Relaxed surfaces of BaThW4Si4C2 (P4/mmm)

Miller indices refer to the conventional cell with roughly a = 4.2 Å, c = 11.2 Å. A slab's termination, or an adsorbate's site, needn't be the most stable one. Unless it was free, the lattice is the bulk crystal's, which may come from another functional.

A (001) slab with Ba beyond the crystal's formula (Ba2C2Si4ThW4), relaxed in r2SCAN:
13
Lattice="4.2345 0 0 0 4.2345 0 0 0 27.0406" pbc="T T F"
Ba 0 0 7.926
Si 2.117 2.117 9.263
C 0 0 10.843
W 2.117 0 10.841
W 0 2.117 10.841
Si 2.117 2.117 12.312
Th 0 0 13.52
Si 2.117 2.117 14.728
C 0 0 16.198
W 2.117 0 16.2
W 0 2.117 16.2
Si 2.117 2.117 17.778
Ba 0 0 19.115
